Relaxed surfaces of La2SrCu2O7 (I4mm)

Miller indices refer to the conventional cell with roughly a = 3.8 Å, c = 20.6 Å. A slab's termination, or an adsorbate's site, needn't be the most stable one. Unless it was free, the lattice is the bulk crystal's, which may come from another functional.

A (001) slab (8 Cu, 8 La, 28 O and 4 Sr atoms), relaxed in r2SCAN with the first 20 atoms held:
48
Lattice="5.4353 0 0 0 5.4364 0 0 0 33.6967" pbc="T T F"
Cu 0 0 13.818
O 1.359 1.359 13.817
O 4.076 1.359 13.817
Cu 2.718 2.718 13.818
O 1.359 4.077 13.817
O 4.076 4.077 13.817
La 2.718 0 15.533
La 0 2.718 15.533
O 0 0 15.835
O 2.718 2.718 15.835
O 2.718 0 17.862
O 0 2.718 17.862
Sr 0 0 18.301
Sr 2.718 2.718 18.301
Cu 2.718 0 19.94
Cu 0 2.718 19.94
O 1.359 1.359 20.069
O 4.076 1.359 20.069
O 1.359 4.077 20.069
O 4.076 4.077 20.069
O 0 0 7.95
O 2.717 2.718 7.95
Sr 2.718 0 8.204
Sr 0 2.718 8.204
Cu 0 0 9.883
Cu 2.718 2.718 9.883
O 1.359 1.359 10.02
O 4.076 1.359 10.02
O 1.359 4.077 10.02
O 4.076 4.077 10.02
La 2.718 0 11.799
La 0 2.718 11.799
O 0 0 11.871
O 2.718 2.718 11.871
La 0.014 0.005 21.802
La 2.732 2.713 21.802
O 2.703 0.085 21.955
O 5.418 2.634 21.955
O 1.47 3.951 23.839
O 4.188 4.204 23.842
Cu 2.698 0.007 23.913
Cu 5.415 2.712 23.913
O 1.199 1.218 24.05
O 3.917 1.501 24.053
La 2.619 2.808 25.582
La 5.339 5.348 25.582
O 0.064 2.938 26.021
O 2.775 5.217 26.021

A (110) slab (8 Cu, 8 La, 28 O and 4 Sr atoms), relaxed in r2SCAN with the first 20 atoms held:
48
Lattice="5.4353 0 0 -2.7176 10.0421 0 0 0 26.5128" pbc="T T F"
O 2.718 0.016 11.897
Cu 2.718 1.95 11.897
La 0 3.666 11.897
O 2.718 3.967 11.897
O 0 5.995 11.897
Sr 2.718 6.434 11.897
Cu 0 8.073 11.897
La 2.718 9.973 11.897
O 1.359 1.949 13.256
O 4.076 1.949 13.256
O -1.359 8.201 13.256
O 1.359 8.201 13.256
O 0 0.016 14.616
Cu 0 1.95 14.616
La 2.718 3.666 14.616
O 0 3.967 14.616
O 2.718 5.995 14.616
Sr 0 6.434 14.616
Cu 2.718 8.073 14.616
La 0 9.973 14.616
O 3.729 1.945 8.114
O -1.101 8.228 8.093
Cu -0.105 1.945 9.1
Cu 2.845 8.103 9.135
O 5.394 0.032 9.223
La 2.805 3.712 9.238
O 2.738 6.086 9.216
Sr -0.013 6.379 9.227
La 0.003 10.026 9.237
O -0.055 3.903 9.316
O 1.408 1.932 10.251
O 1.344 8.188 10.33
O 4.106 1.93 10.72
O -1.377 8.204 10.678
O 1.388 1.93 15.793
O 1.341 8.204 15.835
O -1.373 8.188 16.184
O 4.126 1.933 16.263
O 2.663 3.903 17.198
O 2.677 0.033 17.289
La 0.088 3.711 17.275
O 0.023 6.086 17.297
Sr 2.706 6.379 17.286
La 2.721 10.026 17.276
Cu 2.614 1.945 17.413
Cu 0.128 8.103 17.378
O 1.013 1.945 18.399
O 1.618 8.229 18.42

A (103) slab (16 Cu, 16 La, 56 O and 8 Sr atoms), relaxed in r2SCAN with the first 36 atoms held:
96
Lattice="7.6874 0 0 1.9231 11.5795 0 0 0 28.7531" pbc="T T F"
La 1.921 0.308 12.008
La 5.764 0.308 12.008
O 1.921 5.198 12.6
O 5.765 5.198 12.6
Cu 1.921 9.443 12.821
O 3.843 9.442 12.82
Cu 5.765 9.443 12.821
O 7.687 9.442 12.82
O 1.921 2.328 13.168
O 5.764 2.328 13.168
La 3.843 6.735 13.482
La 7.687 6.735 13.482
O 1.921 11.192 13.825
O 5.765 11.192 13.825
Cu 1.921 4.13 14.202
Cu 5.764 4.13 14.202
O 3.842 4.241 14.266
O 7.686 4.241 14.266
O 1.921 8.485 14.487
O 5.765 8.485 14.487
Sr 3.842 1.752 15.053
Sr 7.686 1.752 15.053
O 1.921 5.852 15.191
O 5.764 5.852 15.191
La 3.843 9.974 15.341
La 7.687 9.974 15.341
O 1.92 3.285 15.933
O 5.764 3.285 15.933
Cu 1.921 7.529 16.154
O 3.842 7.528 16.153
Cu 5.764 7.529 16.154
O 7.686 7.528 16.153
O 1.92 0.414 16.501
O 5.764 0.414 16.501
La 3.842 4.821 16.815
La 7.686 4.821 16.815
O 3.843 3.086 7.77
O 7.686 3.086 7.77
Sr 3.843 5.375 8.563
Sr 7.686 5.375 8.563
La 1.921 2.247 8.668
La 5.765 2.247 8.668
O 1.922 9.624 8.833
O 5.766 9.624 8.833
O 1.921 6.97 9.137
O 5.765 6.97 9.137
Cu 1.922 11.295 9.499
Cu 5.766 11.295 9.499
O 3.844 11.413 9.49
O 7.688 11.413 9.49
O 1.921 4.227 9.923
O 5.765 4.227 9.923
La 3.844 8.676 10.039
La 7.688 8.676 10.039
O 3.843 1.436 10.43
O 7.686 1.436 10.43
Cu 1.921 6.062 10.857
O 3.843 6.145 10.929
Cu 5.765 6.062 10.857
O 7.687 6.145 10.929
O 1.922 10.411 11.258
O 5.765 10.411 11.258
Sr 3.843 3.632 11.733
Sr 7.686 3.632 11.733
O 1.921 7.782 11.823
O 5.765 7.782 11.823
O 1.922 9.273 17.051
O 5.765 9.273 17.051
Cu 1.92 2.222 17.556
Cu 5.764 2.222 17.556
O 1.92 6.337 17.671
O 5.764 6.337 17.671
O 3.842 2.63 17.8
O 7.685 2.63 17.8
Sr 1.921 11.353 18.329
Sr 5.764 11.353 18.329
La 3.842 7.954 18.813
La 7.686 7.954 18.813
O 1.92 1.415 19.265
O 5.763 1.415 19.265
O 3.842 10.188 19.497
O 7.686 10.188 19.497
O 3.842 5.463 19.589
O 7.686 5.463 19.589
Cu 1.92 5.642 20.128
Cu 5.764 5.643 20.127
O 1.921 7.435 20.086
O 5.764 7.435 20.086
La 3.842 2.808 20.289
La 7.686 2.808 20.289
Cu 1.919 0.023 20.698
Cu 5.763 0.023 20.698
O 1.92 3.951 20.78
O 5.764 3.951 20.78
O 3.842 0.425 20.976
O 7.685 0.425 20.976

A (101) slab (12 Cu, 12 La, 42 O and 6 Sr atoms), relaxed in r2SCAN with the first 30 atoms held:
72
Lattice="7.6874 0 0 -1.9214 10.2244 0 0 0 26.5865" pbc="T T F"
Cu -0.001 1.193 11.216
O 1.921 1.192 11.216
Cu 3.843 1.193 11.216
O 5.765 1.192 11.216
O -0.001 3.174 11.595
O 3.843 3.174 11.595
Sr -0.001 5.597 12.059
Sr 3.843 5.597 12.059
O 1.921 7.332 12.391
O 5.765 7.332 12.391
La -0.001 9.073 12.724
La 3.843 9.073 12.724
O -0.001 0.83 13.103
O 3.842 0.83 13.103
La 1.921 2.516 13.426
La 5.764 2.516 13.426
O 1.921 4.804 13.864
O 5.764 4.804 13.864
Cu 1.921 6.845 14.255
Cu 5.764 6.845 14.255
O -0.001 6.971 14.279
O 3.842 6.971 14.279
O 1.921 8.795 14.628
O 5.764 8.795 14.628
Cu -0.002 0.47 14.991
O 1.92 0.469 14.991
Cu 3.842 0.47 14.991
O 5.764 0.469 14.991
O -0.002 2.451 15.37
O 3.842 2.451 15.37
O -0.001 4.028 8.399
O 3.843 4.028 8.399
Sr -0.001 6.339 8.465
Sr 3.843 6.339 8.465
O 1.921 8.185 8.508
O 5.765 8.185 8.508
O -0.001 1.24 9.205
O 3.843 1.24 9.205
La 0 9.837 9.225
La 3.843 9.837 9.225
La 1.92 3.315 9.476
La 5.764 3.315 9.476
O 1.921 5.671 10.07
O 5.765 5.671 10.07
Cu 1.921 7.608 10.457
Cu 5.765 7.608 10.457
O -0.001 7.738 10.515
O 3.843 7.738 10.515
O 1.921 9.496 10.95
O 5.765 9.496 10.95
Sr -0.002 4.846 15.83
Sr 3.842 4.846 15.83
O 1.92 6.573 16.086
O 5.764 6.573 16.086
La -0.001 8.261 16.634
La 3.843 8.261 16.634
O -0.002 0.303 16.969
O 3.842 0.303 16.969
La 1.92 1.855 17.135
La 5.764 1.855 17.135
O 1.92 4.111 17.47
O 5.764 4.111 17.47
O -0.002 6.163 17.914
O 3.842 6.163 17.914
Cu 1.92 6.006 17.983
Cu 5.764 6.006 17.983
O 1.921 7.919 18.213
O 5.765 7.919 18.213
Cu 1.921 9.749 18.745
Cu 5.764 9.749 18.745
O -0.001 10.135 18.74
O 3.842 10.135 18.74
